Relaxed structures: P63/mmc Os(0001) on C2/c SrSiO3(10-1)

14 cells of Os(0001) on 1 of SrSiO3(10-1), with [5-4-10] along [010]; the film is strained by +4.7% and −1.4% in the plane and −0.5% along its normal. The learned potential PET-MAD placed the film on the substrate, for up to three pairs of terminations. DFT then relaxed up to 6 Å on each side of the interface, with the rest of the substrate held and the rest of the film rigid, and the same atoms of each slab alone.

The interface (O72Os84Si24Sr24), relaxed in r2SCAN+rVV10:
204
Lattice="7.1194 0 0 0 13.0894 0 0 0 44.8" pbc="T T F"
O 2.652 4.014 6.504
O 0.899 10.55 6.503
Sr 1.597 2.084 7.494
Sr 1.968 8.631 7.494
Si 3.199 4.836 7.72
Si 0.361 11.38 7.719
O 4.858 4.779 7.943
O 5.822 11.328 7.947
O 0.72 12.918 8.048
O 2.848 6.376 8.053
O 6.605 2.725 8.186
O 4.081 9.27 8.18
Si 5.866 3.917 8.928
Si 4.815 10.461 8.927
Sr 5.453 0.608 9.066
O 2.6 3.989 9.079
Sr 5.224 7.15 9.065
O 0.963 10.532 9.076
O 2.925 1.468 9.677
O 0.639 8.012 9.674
O 6.627 5.027 9.796
O 4.05 11.567 9.797
O 4.903 3.101 10.036
O 5.778 9.644 10.033
Si 3.258 2.953 10.19
Si 0.304 9.496 10.188
Sr 1.66 5.887 10.496
Sr 1.899 12.432 10.496
O 6.477 0.153 11.155
O 4.201 6.697 11.155
O 2.894 3.55 11.619
O 0.666 10.095 11.617
Sr 5.401 4.478 12.205
Sr 5.278 11.023 12.205
Si 6.816 0.875 12.53
Si 3.863 7.42 12.53
O 1.352 0.754 12.715
O 2.208 7.298 12.715
O 6.443 2.378 12.909
O 0.46 5.364 12.871
O 4.236 8.922 12.909
O 3.1 11.909 12.871
Sr 1.78 3.199 13.749
Si 1.192 6.471 13.749
O 4.501 6.471 13.749
Sr 1.78 9.743 13.749
Si 2.368 13.016 13.749
O 6.178 13.016 13.749
O 3.1 1.034 14.628
O 4.236 4.02 14.59
O 0.46 7.578 14.628
O 6.443 10.565 14.59
O 2.208 5.644 14.784
O 1.352 12.189 14.784
Si 3.863 5.522 14.968
Si 6.816 12.067 14.968
Sr 5.278 1.92 15.294
Sr 5.401 8.464 15.294
O 0.657 2.791 15.908
O 2.903 9.335 15.908
O 4.216 6.254 16.342
O 6.463 12.799 16.342
Sr 1.841 0.581 16.956
Sr 1.718 7.125 16.956
Si 0.303 3.523 17.282
Si 3.256 10.068 17.282
O 5.767 3.401 17.466
O 4.912 9.946 17.466
O 4.02 1.466 17.622
O 6.659 8.011 17.622
O 0.676 5.025 17.66
O 2.884 11.57 17.66
O 0.942 2.574 18.501
Si 4.751 2.574 18.501
Sr 5.34 5.846 18.501
O 2.618 9.118 18.501
Si 5.928 9.118 18.501
Sr 5.34 12.391 18.501
O 0.676 0.122 19.341
O 2.884 6.667 19.341
O 4.02 3.681 19.379
O 6.659 10.226 19.379
O 5.767 1.747 19.535
O 4.912 8.291 19.535
Si 0.303 1.625 19.72
Si 3.256 8.169 19.72
Sr 1.837 4.567 20.056
Sr 1.73 11.112 20.06
O 6.472 5.478 20.607
O 4.241 12.02 20.631
O 0.656 2.344 21.1
O 2.891 8.897 21.087
Sr 5.216 3.205 21.711
Sr 5.476 9.76 21.688
Si 6.833 6.143 22.008
Si 3.864 12.688 22.028
O 1.349 5.968 22.203
O 2.229 12.503 22.203
O 4.183 1.1 22.481
O 3.048 4.021 22.48
O 6.507 7.644 22.456
O 0.53 10.562 22.513
O 6.145 5.158 23.155
Sr 1.855 8.445 23.227
O 4.553 11.72 23.194
Sr 1.698 1.922 23.254
Si 2.321 5.174 23.322
Si 1.262 11.725 23.336
O 4.196 9.228 23.878
O 3.091 6.362 24.025
O 0.481 12.928 24.006
O 6.4 2.734 24.056
O 1.265 4.388 24.34
Si 6.744 4.247 24.427
Si 3.952 10.716 24.391
O 2.325 10.982 24.38
Sr 5.51 0.556 24.697
Sr 5.176 7.157 24.67
O 6.089 5.047 25.645
O 4.757 11.262 25.655
Os 1.875 1.524 27.724
Os 3.903 3.33 27.739
Os 1.403 4.277 27.739
Os 5.943 5.233 27.686
Os 3.352 6.244 27.716
Os 0.852 7.222 27.727
Os 5.424 8.093 27.742
Os 2.881 8.94 27.727
Os 0.358 9.88 27.736
Os 4.9 10.89 27.681
Os 2.323 11.819 27.733
Os 6.964 12.819 27.746
Os 4.4 0.673 27.763
Os 6.462 2.396 27.755
Os 2.862 0.253 29.799
Os 0.329 1.202 29.797
Os 4.902 2.132 29.806
Os 2.362 3.071 29.776
Os 6.932 4.016 29.77
Os 4.394 4.957 29.759
Os 1.849 5.873 29.776
Os 6.421 6.795 29.77
Os 3.884 7.731 29.796
Os 1.34 8.682 29.779
Os 5.91 9.628 29.775
Os 3.382 10.551 29.762
Os 0.832 11.479 29.777
Os 5.407 12.406 29.777
Os 4.41 0.572 31.919
Os 1.869 1.524 31.922
Os 6.445 2.468 31.916
Os 3.899 3.403 31.912
Os 1.351 4.325 31.909
Os 5.933 5.257 31.908
Os 3.389 6.183 31.915
Os 0.845 7.125 31.909
Os 5.428 8.065 31.909
Os 2.884 9.01 31.913
Os 0.335 9.935 31.912
Os 4.912 10.867 31.91
Os 2.375 11.79 31.913
Os 6.949 12.73 31.915
Os 2.881 0.267 34.07
Os 0.338 1.202 34.07
Os 4.915 2.137 34.07
Os 2.372 3.072 34.07
Os 6.949 4.007 34.07
Os 4.406 4.942 34.07
Os 1.864 5.877 34.07
Os 6.44 6.812 34.07
Os 3.898 7.747 34.07
Os 1.355 8.682 34.07
Os 5.932 9.617 34.07
Os 3.389 10.552 34.07
Os 0.847 11.487 34.07
Os 5.423 12.422 34.07
Os 4.417 0.584 36.234
Os 1.874 1.519 36.234
Os 6.451 2.454 36.234
Os 3.908 3.389 36.234
Os 1.366 4.324 36.234
Os 5.942 5.259 36.234
Os 3.4 6.194 36.234
Os 0.857 7.128 36.234
Os 5.434 8.063 36.234
Os 2.891 8.998 36.234
Os 0.349 9.933 36.234
Os 4.925 10.868 36.234
Os 2.383 11.803 36.234
Os 6.96 12.738 36.234
Os 2.863 0.248 38.301
Os 0.321 1.183 38.301
Os 4.897 2.118 38.301
Os 2.355 3.053 38.301
Os 6.931 3.988 38.301
Os 4.389 4.923 38.301
Os 1.846 5.858 38.301
Os 6.423 6.793 38.301
Os 3.88 7.728 38.301
Os 1.338 8.663 38.301
Os 5.915 9.598 38.301
Os 3.372 10.533 38.301
Os 0.829 11.468 38.301
Os 5.406 12.403 38.301

The strained slab of P63/mmc Os(0001) alone (Os84), relaxed in r2SCAN+rVV10:
84
Lattice="7.1194 0 0 0 13.0894 0 0 0 24" pbc="T T F"
Os 4.391 0.581 6.725
Os 1.848 1.516 6.725
Os 6.425 2.451 6.725
Os 3.882 3.386 6.725
Os 1.34 4.321 6.725
Os 5.917 5.256 6.725
Os 3.374 6.191 6.725
Os 0.831 7.126 6.725
Os 5.408 8.061 6.725
Os 2.865 8.996 6.725
Os 0.323 9.931 6.725
Os 4.899 10.866 6.725
Os 2.357 11.801 6.725
Os 6.933 12.736 6.725
Os 2.847 0.253 8.775
Os 0.305 1.188 8.775
Os 4.881 2.123 8.775
Os 2.339 3.058 8.775
Os 6.916 3.993 8.775
Os 4.373 4.928 8.775
Os 1.83 5.863 8.775
Os 6.407 6.798 8.775
Os 3.864 7.733 8.775
Os 1.322 8.668 8.775
Os 5.899 9.602 8.775
Os 3.356 10.537 8.775
Os 0.813 11.472 8.775
Os 5.39 12.407 8.775
Os 4.392 0.575 10.914
Os 1.849 1.51 10.914
Os 6.426 2.445 10.914
Os 3.883 3.38 10.914
Os 1.341 4.315 10.914
Os 5.917 5.25 10.914
Os 3.375 6.184 10.914
Os 0.832 7.119 10.914
Os 5.409 8.054 10.914
Os 2.866 8.989 10.914
Os 0.324 9.924 10.914
Os 4.9 10.859 10.914
Os 2.358 11.794 10.914
Os 6.934 12.729 10.914
Os 2.867 0.258 13.07
Os 0.324 1.193 13.07
Os 4.901 2.128 13.07
Os 2.358 3.063 13.07
Os 6.935 3.998 13.07
Os 4.392 4.933 13.07
Os 1.85 5.868 13.07
Os 6.426 6.803 13.07
Os 3.884 7.737 13.07
Os 1.341 8.672 13.07
Os 5.918 9.607 13.07
Os 3.375 10.542 13.07
Os 0.833 11.477 13.07
Os 5.409 12.412 13.07
Os 4.403 0.575 15.234
Os 1.86 1.509 15.234
Os 6.437 2.444 15.234
Os 3.894 3.379 15.234
Os 1.352 4.314 15.234
Os 5.928 5.249 15.234
Os 3.386 6.184 15.234
Os 0.843 7.119 15.234
Os 5.42 8.054 15.234
Os 2.877 8.989 15.234
Os 0.335 9.924 15.234
Os 4.911 10.859 15.234
Os 2.369 11.794 15.234
Os 6.946 12.729 15.234
Os 2.849 0.239 17.301
Os 0.307 1.174 17.301
Os 4.883 2.109 17.301
Os 2.341 3.044 17.301
Os 6.917 3.979 17.301
Os 4.375 4.914 17.301
Os 1.832 5.849 17.301
Os 6.409 6.784 17.301
Os 3.866 7.719 17.301
Os 1.324 8.653 17.301
Os 5.901 9.588 17.301
Os 3.358 10.523 17.301
Os 0.815 11.458 17.301
Os 5.392 12.393 17.301
